Relaxed structures from a DFT study of interstitial H in a stack of monoclinic HfO2(010) between TiN(001) electrodes with 3.7 more O per nm²

They can include metastable forms and reference structures, such as a clean host or a free molecule. Learned potentials proposed many of the starting structures, and made any amorphous part.

A periodic cell (HHf56N60O120Ti60), relaxed in r2SCAN:
297
Lattice="10.59 0 0 3.6134 10.0883 0 -0.6001 1.0899 30.2853" pbc="T T T"
N 8.753 0.353 0.036
N 4.674 1.211 0.099
N 11.138 2.063 0.096
N 7.019 2.891 0.103
N 2.929 3.755 0.074
N 9.392 4.543 0.123
N 11.796 6.214 0.081
N 7.658 7.091 0.09
N 3.521 7.971 0.069
N 10.014 8.753 0.134
N 5.911 9.661 0.086
N 5.302 5.434 0.161
N 6.723 0.79 2.12
N 2.607 1.64 2.119
N 9.087 2.466 2.119
N 4.971 3.31 2.126
N 11.459 4.15 2.13
N 3.238 5.848 2.128
N 9.712 6.656 2.12
N 5.599 7.537 2.108
N 12.071 8.345 2.112
N 7.968 9.198 2.14
N 3.848 10.048 2.107
Ti 8.778 0.357 2.155
Ti 4.668 1.197 2.179
Ti 11.142 2.058 2.155
Ti 7.026 2.905 2.188
Ti 2.913 3.743 2.185
Ti 9.404 4.554 2.183
N 7.34 4.993 2.151
Ti 5.294 5.426 2.196
Ti 11.773 6.236 2.183
Ti 7.652 7.094 2.188
Ti 3.54 7.959 2.174
Ti 10.014 8.764 2.186
Ti 5.908 9.64 2.17
Ti 5.601 7.528 4.234
Ti 12.073 8.364 4.244
N 8.777 0.369 4.267
Ti 6.729 0.781 4.272
N 4.666 1.209 4.267
Ti 2.601 1.637 4.265
N 11.142 2.054 4.274
Ti 9.096 2.459 4.252
N 7.036 2.886 4.274
Ti 4.974 3.312 4.257
N 2.92 3.738 4.288
Ti 11.458 4.146 4.307
N 9.399 4.566 4.272
Ti 7.343 4.982 4.307
N 5.29 5.418 4.277
Ti 3.238 5.845 4.288
N 11.766 6.257 4.271
Ti 9.707 6.667 4.259
N 7.654 7.092 4.262
N 3.542 7.948 4.261
N 10.023 8.771 4.272
Ti 7.971 9.198 4.292
N 5.91 9.62 4.258
Ti 3.849 10.051 4.29
Ti 2.932 3.744 6.344
Ti 7.648 7.089 6.334
Ti 3.541 7.953 6.347
Ti 5.915 9.604 6.34
Ti 8.777 0.361 6.372
N 6.725 0.78 6.419
Ti 4.664 1.21 6.354
N 2.608 1.629 6.423
Ti 0.552 2.063 6.399
N 9.095 2.463 6.432
Ti 7.041 2.866 6.352
N 4.978 3.309 6.409
N 11.462 4.169 6.445
Ti 9.402 4.559 6.355
N 7.344 4.975 6.43
Ti 5.289 5.42 6.363
N 3.23 5.852 6.427
Ti 11.76 6.281 6.36
N 9.705 6.666 6.413
N 5.602 7.52 6.389
N 12.076 8.363 6.417
Ti 10.031 8.766 6.356
N 7.972 9.195 6.413
N 3.854 10.045 6.417
N 8.779 0.361 8.444
N 4.667 1.195 8.432
N 5.288 5.435 8.44
N 7.645 7.076 8.382
N 3.551 7.973 8.432
N 5.923 9.612 8.443
Ti 2.582 1.493 8.532
N 0.574 2.06 8.49
N 7.035 2.847 8.454
N 2.94 3.748 8.467
Ti 11.408 4.268 8.542
N 9.42 4.549 8.483
Ti 3.282 6.016 8.547
N 11.734 6.307 8.466
N 10.012 8.759 8.476
Ti 8 9.226 8.538
Ti 6.755 0.815 8.569
Ti 5.014 3.269 8.582
Ti 7.333 4.93 8.562
Ti 9.649 6.637 8.567
Ti 5.718 7.506 8.642
Ti 3.814 9.981 8.562
Ti 9.152 2.461 8.665
Ti 11.979 8.353 8.709
H 2.914 3.688 9.488
O 4.809 3.252 10.402
O 2.393 1.518 10.536
O 1.282 4.243 10.515
O 7.303 4.508 10.489
O 3.224 6.364 10.47
O 9.268 6.646 10.465
O 5.811 7.59 10.459
O 8.178 9.328 10.517
O 6.995 0.92 10.572
O 9.414 2.257 10.585
O 11.732 8.559 10.614
O 3.619 9.857 10.561
Hf 0.76 2.475 11.416
Hf 6.389 2.738 11.425
Hf 9.786 8.363 11.446
Hf 4.203 8.039 11.466
Hf 12.417 10.473 11.632
Hf 7.105 10.476 11.878
Hf 2.535 5.279 12.013
Hf 8.059 5.635 11.964
O 5.051 1.513 12.541
O 10.26 1.443 12.791
O 4.103 6.552 12.817
O 9.529 6.828 12.848
O 5.634 9.17 12.775
O 10.971 9.277 12.939
O 7.655 1.716 13.001
O 1.111 3.943 12.986
O 6.503 4.105 12.968
O 9.07 4.299 13.031
O 2.962 9.053 12.967
O 2.292 1.592 13.12
O 3.737 4.096 13.088
O 8.326 9.164 13.057
O 12.13 6.528 13.191
O 6.831 6.611 13.181
Hf 5.224 5.396 14.009
Hf 10.53 5.451 14.029
Hf 4.395 10.412 14.026
Hf 9.709 10.527 14.02
Hf 7.898 3.229 14.447
Hf 12.314 8.221 14.45
Hf 2.55 3.153 14.501
Hf 7.048 8.194 14.458
O 6.214 2.125 15.15
O 0.912 2.022 15.238
O 5.375 7.117 15.192
O 10.695 7.126 15.243
O 9.326 4.541 15.543
O 3.163 9.56 15.507
O 5.84 9.582 15.514
O 8.49 9.605 15.529
O 11.118 9.622 15.54
O 1.365 4.546 15.56
O 4.028 4.534 15.561
O 6.68 4.566 15.572
O 3.575 2.045 15.851
O 8.831 2.071 15.852
O 2.709 7.107 15.857
O 8.011 7.124 15.867
Hf 10.528 3.141 16.608
Hf 5.246 3.162 16.613
Hf 4.394 8.175 16.599
Hf 9.697 8.214 16.61
Hf 2.637 5.422 17.044
Hf 7.101 10.458 17.034
Hf 12.382 10.474 17.045
Hf 7.939 5.427 17.056
O 5.186 1.443 17.742
O 10.457 1.444 17.759
O 4.334 6.487 17.755
O 9.628 6.499 17.759
O 1.204 4.033 18.085
O 6.502 4.038 18.095
O 3.008 9.073 18.145
O 5.662 9.079 18.062
O 10.959 9.09 18.079
O 3.853 4.026 18.158
O 9.144 4.034 18.163
O 8.306 9.077 18.154
O 2.538 1.444 18.482
O 7.828 1.455 18.493
O 6.986 6.492 18.494
O 12.285 6.489 18.494
Hf 5.28 5.417 19.2
Hf 10.575 5.421 19.196
Hf 4.442 10.458 19.186
Hf 9.738 10.471 19.199
Hf 2.579 3.153 19.627
Hf 7.876 3.165 19.641
Hf 7.038 8.206 19.626
Hf 12.332 8.202 19.631
O 0.875 2.081 20.331
O 6.165 2.093 20.34
O 5.33 7.132 20.331
O 10.623 7.135 20.33
O 1.36 4.534 20.747
O 4.01 4.547 20.671
O 9.31 4.55 20.681
O 3.175 9.588 20.663
O 5.816 9.585 20.728
O 8.464 9.597 20.665
O 11.113 9.591 20.739
O 6.656 4.546 20.761
O 3.517 2.093 21.081
O 8.838 2.092 21.066
O 2.687 7.125 21.07
O 7.982 7.136 21.071
Hf 5.216 3.166 21.791
Hf 10.526 3.151 21.783
Hf 4.378 8.195 21.771
Hf 9.68 8.202 21.782
Hf 2.621 5.41 22.22
Hf 7.925 5.447 22.229
Hf 7.07 10.462 22.211
Hf 12.381 10.481 22.217
O -0.125 1.464 22.972
O 5.13 1.487 22.965
O 4.31 6.496 22.958
O 9.611 6.516 22.968
O 1.2 4.004 23.288
O 3.83 4.017 23.299
O 6.481 4.041 23.308
O 9.157 4.065 23.322
O 2.991 9.082 23.286
O 5.636 9.057 23.252
O 8.288 9.087 23.261
O 10.954 9.076 23.263
O 7.796 1.511 23.584
O 1.625 6.498 23.592
O 6.949 6.504 23.64
O 2.492 1.41 23.676
Hf 9.765 10.47 24.32
Hf 5.274 5.426 24.369
Hf 10.595 5.408 24.381
Hf 4.419 10.392 24.378
Hf 2.612 3.095 24.808
Hf 7.923 3.207 24.799
Hf 7.094 8.228 24.819
Hf 12.369 8.176 24.803
O 5.48 7.012 25.642
O 10.761 7.111 25.639
O 6.396 1.954 25.675
O 8.577 9.53 25.728
O 1.05 1.818 25.825
O 3.996 4.461 25.773
O 3.242 9.328 25.798
O 11.197 9.693 25.836
O 1.352 4.345 25.891
O 9.364 4.57 25.862
O 5.809 9.518 25.854
O 9.033 2.093 26.041
O 2.776 6.799 25.988
O 8.203 7.082 26.029
O 6.691 4.453 26.051
O 3.651 2.024 26.286
Hf 9.775 8.364 26.832
Hf 5.224 3.137 26.944
Hf 4.255 7.988 26.858
Hf 10.504 3.146 27.196
Hf 7.967 1.043 27.417
Hf 2.545 5.252 27.384
Hf 8.132 5.58 27.36
Hf 5.93 10.88 27.401
O 9.906 1.26 28.236
O 11.196 5.054 28.218
O 6.342 2.014 28.273
O 1.725 2.607 28.255
O 8.719 3.757 28.27
O 4.155 4.281 28.313
O 5.034 9.099 28.334
O 11.094 9.348 28.294
O 6.527 6.02 28.373
O 3.075 6.964 28.367
O 9.121 7.234 28.363
O 7.532 10.337 28.372
Ti 10.952 5.26 30.118
Ti 6.632 6.101 30.185
Ti 11.418 9.371 30.247
Ti 7.472 10.274 30.18
Ti 3.161 11.118 30.153
Ti 6.147 1.925 30.273
Ti 1.969 2.676 30.26
Ti 8.512 3.629 30.258
Ti 4.35 4.359 30.279
Ti 2.693 6.989 30.261
Ti 9.071 7.666 30.266
Ti 5.035 8.703 30.255

A periodic cell (HHf56N60O120Ti60), relaxed in r2SCAN:
297
Lattice="10.59 0 0 3.6134 10.0883 0 -0.6001 1.0899 30.2853" pbc="T T T"
N 8.752 0.36 0.043
Ti 6.743 0.839 0.003
N 4.668 1.222 0.098
N 11.131 2.071 0.099
N 7.013 2.9 0.107
N 2.929 3.759 0.065
N 9.391 4.547 0.122
N 11.79 6.222 0.081
N 7.652 7.102 0.095
N 3.518 7.981 0.071
N 10.011 8.758 0.138
N 5.908 9.665 0.088
N 5.298 5.436 0.163
N 6.719 0.798 2.129
N 2.601 1.649 2.128
N 9.081 2.474 2.13
N 4.966 3.317 2.134
N 11.456 4.157 2.128
N 3.233 5.856 2.126
N 9.707 6.663 2.122
N 5.595 7.545 2.112
N 12.067 8.354 2.116
N 7.964 9.208 2.147
N 3.844 10.057 2.116
Ti 8.771 0.367 2.16
Ti 4.664 1.202 2.178
Ti 11.134 2.067 2.155
Ti 7.024 2.911 2.186
Ti 2.909 3.751 2.17
Ti 9.397 4.562 2.185
N 7.337 4.999 2.153
Ti 5.295 5.438 2.198
Ti 11.767 6.246 2.185
Ti 7.648 7.106 2.193
Ti 3.534 7.968 2.178
Ti 10.011 8.77 2.192
Ti 5.903 9.646 2.173
Ti 5.594 7.544 4.239
N 8.774 0.378 4.277
Ti 6.721 0.792 4.268
N 4.66 1.218 4.272
Ti 2.597 1.648 4.266
N 11.138 2.063 4.282
Ti 9.088 2.467 4.273
N 7.029 2.895 4.279
Ti 4.966 3.315 4.296
N 2.913 3.748 4.265
Ti 11.457 4.153 4.309
N 9.395 4.573 4.277
Ti 7.337 4.989 4.301
N 5.283 5.429 4.272
Ti 3.231 5.855 4.268
N 11.761 6.264 4.271
Ti 9.702 6.675 4.259
N 7.648 7.103 4.268
N 3.538 7.957 4.27
Ti 12.07 8.373 4.252
N 10.017 8.78 4.281
Ti 7.964 9.213 4.303
N 5.905 9.634 4.271
Ti 3.846 10.061 4.298
Ti 5.284 5.446 6.345
Ti 7.641 7.097 6.345
Ti 8.774 0.367 6.391
N 6.718 0.788 6.427
Ti 4.652 1.215 6.372
N 2.6 1.645 6.428
Ti 0.547 2.075 6.412
N 9.091 2.473 6.441
Ti 7.043 2.872 6.376
N 4.97 3.323 6.397
Ti 2.911 3.763 6.363
N 11.453 4.177 6.426
Ti 9.396 4.572 6.367
N 7.335 4.983 6.432
N 3.227 5.866 6.418
Ti 11.759 6.284 6.356
N 9.7 6.676 6.416
N 5.596 7.534 6.396
Ti 3.541 7.965 6.363
N 12.07 8.369 6.423
Ti 10.021 8.776 6.369
N 7.965 9.207 6.425
Ti 5.91 9.62 6.367
N 3.852 10.057 6.43
N 8.774 0.363 8.439
Ti 4.911 3.325 8.445
N 2.931 3.775 8.426
N 5.28 5.435 8.442
N 7.633 7.079 8.382
N 3.55 7.976 8.433
N 4.656 1.222 8.464
Ti 2.584 1.619 8.547
N 7.02 2.851 8.492
Ti 11.509 4.254 8.549
N 9.403 4.562 8.464
N 11.735 6.31 8.451
N 10.01 8.762 8.488
N 5.916 9.645 8.461
Ti 6.749 0.819 8.579
N 0.57 2.095 8.61
Ti 9.133 2.499 8.608
Ti 7.3 4.926 8.571
Ti 3.274 5.932 8.575
Ti 9.64 6.625 8.566
Ti 5.697 7.503 8.642
Ti 7.979 9.259 8.553
Ti 3.835 9.989 8.57
Ti 11.99 8.341 8.693
O 4.808 3.3 10.496
O 11.779 4.326 10.521
O 7.272 4.53 10.493
O 3.221 6.341 10.461
O 9.267 6.647 10.453
O 5.799 7.576 10.454
O 8.165 9.295 10.52
O 6.981 0.821 10.573
O 2.46 1.637 10.632
O 9.249 2.276 10.59
O 11.778 8.53 10.612
O 3.64 9.885 10.554
H 3.99 2.842 10.753
Hf 0.636 2.509 11.227
Hf 6.552 2.694 11.402
Hf 9.809 8.37 11.414
Hf 4.192 8.021 11.463
Hf 12.437 10.424 11.627
Hf 7.105 10.433 11.906
Hf 2.53 5.239 12
Hf 8.082 5.642 11.963
O 5.127 1.477 12.449
O 10.376 1.427 12.705
O 4.12 6.523 12.794
O 9.57 6.813 12.821
O 5.619 9.122 12.758
O 10.981 9.268 12.929
O 7.705 1.709 12.978
O 1.142 3.868 12.955
O 6.526 4.07 12.954
O 9.088 4.284 13.015
O 2.959 9.047 12.958
O 3.75 4.064 13.075
O 8.336 9.14 13.063
O 12.159 6.492 13.197
O 6.855 6.589 13.192
O 2.512 1.427 13.355
Hf 5.234 5.37 13.992
Hf 10.556 5.421 14.015
Hf 4.429 10.415 14.027
Hf 9.706 10.517 14.002
Hf 7.903 3.234 14.449
Hf 12.32 8.207 14.447
Hf 2.57 3.125 14.5
Hf 7.043 8.181 14.465
O 6.196 2.125 15.114
O 0.888 2.027 15.219
O 5.37 7.098 15.177
O 10.693 7.115 15.223
O 4.037 4.525 15.549
O 9.326 4.534 15.529
O 3.17 9.551 15.495
O 5.839 9.554 15.538
O 8.492 9.606 15.523
O 11.122 9.614 15.529
O 1.363 4.54 15.554
O 6.688 4.558 15.57
O 3.553 2.067 15.93
O 8.818 2.066 15.856
O 2.708 7.101 15.861
O 8.011 7.122 15.873
Hf 5.251 3.149 16.617
Hf 10.531 3.137 16.605
Hf 4.4 8.164 16.595
Hf 9.704 8.206 16.6
Hf 2.645 5.407 17.037
Hf 7.11 10.446 17.042
Hf 12.392 10.462 17.038
Hf 7.945 5.421 17.057
O 5.215 1.424 17.733
O 10.474 1.431 17.745
O 4.346 6.473 17.747
O 9.642 6.487 17.747
O 1.213 4.02 18.081
O 6.511 4.03 18.095
O 3.017 9.063 18.142
O 5.668 9.065 18.072
O 10.97 9.078 18.07
O 3.864 4.017 18.161
O 9.151 4.026 18.159
O 8.319 9.063 18.156
O 2.558 1.422 18.508
O 7.849 1.44 18.501
O 6.998 6.482 18.498
O 12.297 6.474 18.495
Hf 5.286 5.41 19.2
Hf 10.584 5.413 19.193
Hf 4.449 10.45 19.186
Hf 9.751 10.458 19.2
Hf 2.586 3.145 19.627
Hf 7.883 3.157 19.639
Hf 7.043 8.2 19.626
Hf 12.341 8.192 19.626
O 0.875 2.077 20.326
O 6.169 2.086 20.335
O 5.334 7.124 20.33
O 10.626 7.129 20.323
O 1.365 4.528 20.747
O 4.016 4.541 20.671
O 9.315 4.544 20.677
O 3.18 9.581 20.662
O 5.82 9.577 20.735
O 8.47 9.592 20.665
O 11.121 9.581 20.738
O 6.662 4.537 20.763
O 3.519 2.09 21.09
O 8.84 2.088 21.071
O 2.691 7.119 21.071
O 7.987 7.13 21.073
Hf 10.531 3.145 21.782
Hf 5.222 3.16 21.79
Hf 4.384 8.189 21.772
Hf 9.686 8.194 21.779
Hf 2.626 5.404 22.219
Hf 7.93 5.442 22.228
Hf 7.076 10.456 22.213
Hf 12.387 10.475 22.217
O -0.117 1.457 22.97
O 5.138 1.482 22.965
O 4.315 6.49 22.958
O 9.618 6.509 22.966
O 1.205 3.998 23.289
O 3.835 4.012 23.3
O 6.485 4.035 23.31
O 9.163 4.059 23.321
O 2.997 9.076 23.287
O 5.642 9.051 23.256
O 8.294 9.081 23.262
O 10.959 9.07 23.262
O 7.804 1.505 23.588
O 1.631 6.492 23.593
O 6.955 6.497 23.642
O 2.499 1.404 23.68
Hf 9.771 10.464 24.319
Hf 5.278 5.422 24.37
Hf 10.599 5.403 24.381
Hf 4.424 10.388 24.379
Hf 2.615 3.093 24.808
Hf 7.928 3.205 24.798
Hf 7.096 8.225 24.819
Hf 12.373 8.171 24.803
O 5.483 7.008 25.642
O 10.765 7.106 25.639
O 6.404 1.947 25.682
O 8.58 9.527 25.729
O 1.051 1.816 25.825
O 3.998 4.458 25.773
O 3.245 9.324 25.797
O 11.201 9.687 25.838
O 1.353 4.344 25.892
O 9.364 4.569 25.861
O 5.812 9.515 25.858
O 9.037 2.092 26.042
O 2.779 6.795 25.989
O 8.206 7.08 26.03
O 6.693 4.449 26.053
O 3.653 2.021 26.287
Hf 9.777 8.359 26.83
Hf 5.227 3.131 26.943
Hf 4.258 7.985 26.86
Hf 10.505 3.147 27.197
Hf 7.96 1.047 27.413
Hf 2.543 5.253 27.387
Hf 8.128 5.579 27.361
Hf 5.927 10.885 27.401
O 9.9 1.263 28.24
O 11.19 5.06 28.217
O 6.342 2.018 28.277
O 1.72 2.611 28.255
O 8.715 3.759 28.271
O 4.159 4.286 28.31
O 5.031 9.102 28.334
O 11.092 9.353 28.298
O 6.525 6.029 28.376
O 3.073 6.967 28.368
O 9.115 7.241 28.366
O 7.53 10.344 28.376
Ti 10.943 5.269 30.116
Ti 6.628 6.109 30.189
Ti 11.414 9.376 30.243
Ti 7.468 10.278 30.18
Ti 3.152 11.125 30.153
Ti 1.969 2.683 30.276
Ti 8.511 3.637 30.257
Ti 4.349 4.361 30.263
Ti 2.692 6.992 30.267
Ti 9.071 7.675 30.266
Ti 5.03 8.719 30.254

A periodic cell (HHf56N60O120Ti60), relaxed in r2SCAN:
297
Lattice="10.59 0 0 3.6134 10.0883 0 -0.6001 1.0899 30.2853" pbc="T T T"
N 8.736 0.372 0.042
Ti 4.939 3.286 0.003
N 4.658 1.23 0.101
N 11.125 2.083 0.097
N 7.003 2.914 0.095
N 2.91 3.777 0.056
N 9.37 4.565 0.112
N 11.778 6.234 0.076
N 7.64 7.111 0.088
N 3.502 7.994 0.068
N 9.998 8.782 0.136
N 5.891 9.685 0.086
N 5.287 5.459 0.153
N 6.704 0.817 2.128
N 2.588 1.666 2.12
N 9.067 2.49 2.123
N 4.951 3.335 2.122
N 11.438 4.174 2.126
N 3.219 5.872 2.12
N 9.692 6.682 2.119
N 5.579 7.565 2.106
N 12.051 8.37 2.115
N 7.948 9.223 2.143
N 3.827 10.074 2.112
Ti 8.759 0.383 2.158
Ti 4.649 1.22 2.179
Ti 11.121 2.082 2.154
Ti 7.006 2.929 2.176
Ti 2.895 3.769 2.167
Ti 9.381 4.582 2.172
N 7.322 5.015 2.15
Ti 5.276 5.454 2.187
Ti 11.753 6.261 2.179
Ti 7.635 7.123 2.184
Ti 3.519 7.985 2.176
Ti 9.994 8.787 2.188
Ti 5.886 9.666 2.172
Ti 9.071 2.488 4.247
Ti 4.95 3.336 4.239
Ti 9.686 6.693 4.249
Ti 5.578 7.561 4.227
Ti 12.051 8.394 4.248
N 8.755 0.397 4.273
Ti 6.704 0.814 4.291
N 4.643 1.241 4.275
Ti 2.58 1.67 4.272
N 11.12 2.083 4.28
N 7.011 2.914 4.274
N 2.897 3.766 4.267
Ti 11.439 4.172 4.307
N 9.38 4.592 4.266
Ti 7.319 5.009 4.321
N 5.265 5.448 4.263
Ti 3.211 5.871 4.273
N 11.744 6.283 4.267
N 7.632 7.124 4.255
N 3.519 7.976 4.264
N 10.001 8.801 4.278
Ti 7.949 9.236 4.291
N 5.887 9.655 4.265
Ti 3.827 10.083 4.298
Ti 5.25 5.451 6.342
Ti 7.623 7.142 6.328
Ti 8.757 0.397 6.389
N 6.697 0.809 6.428
Ti 4.631 1.257 6.373
N 2.58 1.667 6.435
Ti 11.12 2.098 6.407
N 9.07 2.496 6.434
Ti 7.01 2.886 6.374
N 4.952 3.343 6.401
Ti 2.904 3.772 6.365
N 11.44 4.195 6.427
Ti 9.386 4.582 6.361
N 7.318 5.011 6.379
N 3.204 5.885 6.412
Ti 11.74 6.303 6.354
N 9.682 6.697 6.408
N 5.576 7.556 6.384
Ti 3.522 7.989 6.354
N 12.052 8.392 6.421
Ti 10.007 8.802 6.367
N 7.948 9.238 6.42
Ti 5.893 9.648 6.357
N 3.834 10.081 6.428
N 8.755 0.395 8.442
N 2.912 3.788 8.418
Ti 7.303 4.969 8.386
N 5.256 5.457 8.425
N 11.714 6.331 8.45
N 7.619 7.121 8.364
N 3.529 7.997 8.43
N 5.899 9.656 8.448
Ti 6.729 0.851 8.549
N 4.632 1.251 8.468
N 7.01 2.894 8.492
N 9.375 4.585 8.481
N 9.993 8.778 8.492
Ti 2.569 1.625 8.57
N 0.54 2.117 8.603
Ti 9.108 2.525 8.636
Ti 4.867 3.347 8.641
Ti 11.47 4.275 8.553
Ti 3.25 5.953 8.552
Ti 9.625 6.662 8.558
Ti 5.67 7.55 8.614
Ti 7.963 9.258 8.553
Ti 3.804 10.014 8.568
Ti 11.975 8.358 8.679
O 5.765 7.58 10.432
O 4.854 3.357 10.473
O 11.775 4.322 10.521
O 7.079 4.807 10.463
H 6.159 5.124 10.504
O 3.198 6.341 10.454
O 9.263 6.661 10.463
O 8.157 9.314 10.515
O 3.607 9.893 10.548
O 6.957 0.81 10.598
O 2.362 1.546 10.626
O 9.222 2.312 10.598
O 11.776 8.543 10.607
Hf 0.622 2.503 11.216
Hf 4.152 8.009 11.437
Hf 9.815 8.389 11.398
Hf 6.364 2.595 11.472
Hf 12.419 10.43 11.635
Hf 7.061 10.422 11.893
Hf 2.592 5.174 11.985
Hf 8.177 5.646 12.024
O 5.095 1.451 12.512
O 10.379 1.417 12.705
O 4.199 6.474 12.741
O 5.619 9.107 12.749
O 9.64 6.793 12.83
O 6.584 4.062 12.931
O 10.991 9.233 12.936
O 7.709 1.655 13.026
O 1.198 3.833 12.954
O 9.156 4.244 13.021
O 2.967 9.025 12.956
O 3.808 4.032 13.109
O 8.347 9.119 13.056
O 12.237 6.439 13.208
O 6.924 6.57 13.209
O 2.531 1.397 13.38
Hf 5.272 5.348 14.002
Hf 10.625 5.384 14.03
Hf 4.435 10.401 14.024
Hf 9.731 10.467 14.042
Hf 7.934 3.196 14.447
Hf 12.344 8.176 14.444
Hf 2.602 3.099 14.509
Hf 7.065 8.18 14.472
O 6.211 2.103 15.121
O 0.901 2.011 15.221
O 5.386 7.087 15.163
O 10.723 7.086 15.228
O 9.357 4.511 15.531
O 3.183 9.529 15.494
O 5.852 9.54 15.545
O 8.505 9.577 15.535
O 11.136 9.586 15.534
O 1.396 4.516 15.56
O 4.07 4.511 15.565
O 6.719 4.532 15.563
O 3.573 2.047 15.945
O 8.835 2.044 15.867
O 2.732 7.081 15.865
O 8.027 7.104 15.876
Hf 5.275 3.129 16.625
Hf 10.552 3.116 16.614
Hf 4.42 8.148 16.596
Hf 9.725 8.173 16.61
Hf 2.672 5.389 17.045
Hf 12.41 10.44 17.046
Hf 7.966 5.397 17.056
Hf 7.125 10.427 17.056
O 5.233 1.402 17.74
O 4.372 6.456 17.748
O 9.663 6.462 17.749
O 10.492 1.408 17.75
O 1.234 4.002 18.085
O 6.532 4.012 18.094
O 3.037 9.041 18.145
O 5.686 9.047 18.076
O 10.988 9.057 18.074
O 3.885 3.999 18.17
O 9.17 4.005 18.163
O 8.339 9.04 18.161
O 2.575 1.404 18.516
O 7.868 1.419 18.506
O 1.728 6.455 18.5
O 7.021 6.462 18.5
Hf 5.307 5.393 19.205
Hf 10.604 5.393 19.2
Hf 4.466 10.431 19.194
Hf 9.769 10.439 19.206
Hf 2.604 3.129 19.633
Hf 7.9 3.139 19.643
Hf 7.06 8.181 19.63
Hf 12.358 8.174 19.631
O 0.891 2.062 20.332
O 6.185 2.07 20.339
O 5.351 7.108 20.333
O 10.642 7.113 20.325
O 4.033 4.527 20.676
O 9.331 4.528 20.68
O 3.195 9.566 20.665
O 5.836 9.56 20.738
O 8.485 9.577 20.669
O 11.138 9.564 20.742
O 1.381 4.512 20.75
O 6.679 4.521 20.763
O 3.536 2.074 21.092
O 8.856 2.071 21.073
O 2.708 7.103 21.073
O 8.004 7.114 21.075
Hf 5.236 3.146 21.794
Hf 10.545 3.131 21.787
Hf 4.399 8.175 21.776
Hf 9.701 8.18 21.784
Hf 2.64 5.39 22.224
Hf 7.943 5.428 22.232
Hf 7.089 10.443 22.218
Hf 12.398 10.462 22.223
O -0.107 1.444 22.974
O 5.149 1.47 22.971
O 4.326 6.478 22.961
O 9.63 6.496 22.968
O 1.215 3.988 23.291
O 3.847 3.997 23.3
O 6.496 4.024 23.31
O 9.174 4.046 23.323
O 5.655 9.039 23.258
O 3.01 9.063 23.288
O 8.309 9.068 23.264
O 10.971 9.06 23.265
O 7.812 1.496 23.589
O 1.642 6.481 23.593
O 6.965 6.487 23.64
O 2.509 1.393 23.681
Hf 9.784 10.454 24.325
Hf 5.29 5.411 24.373
Hf 10.609 5.393 24.385
Hf 4.436 10.376 24.382
Hf 2.62 3.084 24.81
Hf 7.934 3.199 24.8
Hf 7.108 8.215 24.82
Hf 12.387 8.159 24.806
O 5.494 7.002 25.639
O 10.78 7.096 25.642
O 6.418 1.936 25.696
O 8.591 9.52 25.733
O 1.056 1.808 25.824
O 4 4.453 25.769
O 3.26 9.312 25.799
O 11.216 9.678 25.837
O 1.356 4.337 25.893
O 9.365 4.565 25.861
O 5.826 9.508 25.861
O 9.045 2.085 26.038
O 6.693 4.444 26.049
O 2.794 6.784 25.988
O 8.223 7.067 26.02
O 3.656 2.017 26.288
Hf 9.788 8.351 26.83
Hf 5.22 3.137 26.946
Hf 4.27 7.973 26.863
Hf 10.496 3.149 27.198
Hf 7.952 1.051 27.406
Hf 2.54 5.247 27.393
Hf 8.133 5.58 27.366
Hf 5.919 10.881 27.401
O 9.893 1.271 28.24
O 11.175 5.067 28.209
O 6.333 2.022 28.28
O 1.72 2.622 28.251
O 8.71 3.76 28.267
O 4.154 4.287 28.309
O 5.02 9.111 28.334
O 11.08 9.363 28.297
O 6.514 6.046 28.356
O 3.06 6.972 28.365
O 9.108 7.247 28.362
O 7.52 10.352 28.379
Ti 10.936 5.28 30.107
Ti 6.613 6.129 30.166
Ti 11.4 9.399 30.247
Ti 7.454 10.301 30.184
Ti 3.145 11.137 30.151
Ti 6.131 1.936 30.27
Ti 1.951 2.696 30.255
Ti 8.488 3.65 30.271
Ti 2.671 7.013 30.255
Ti 9.054 7.685 30.272
Ti 5.016 8.725 30.259
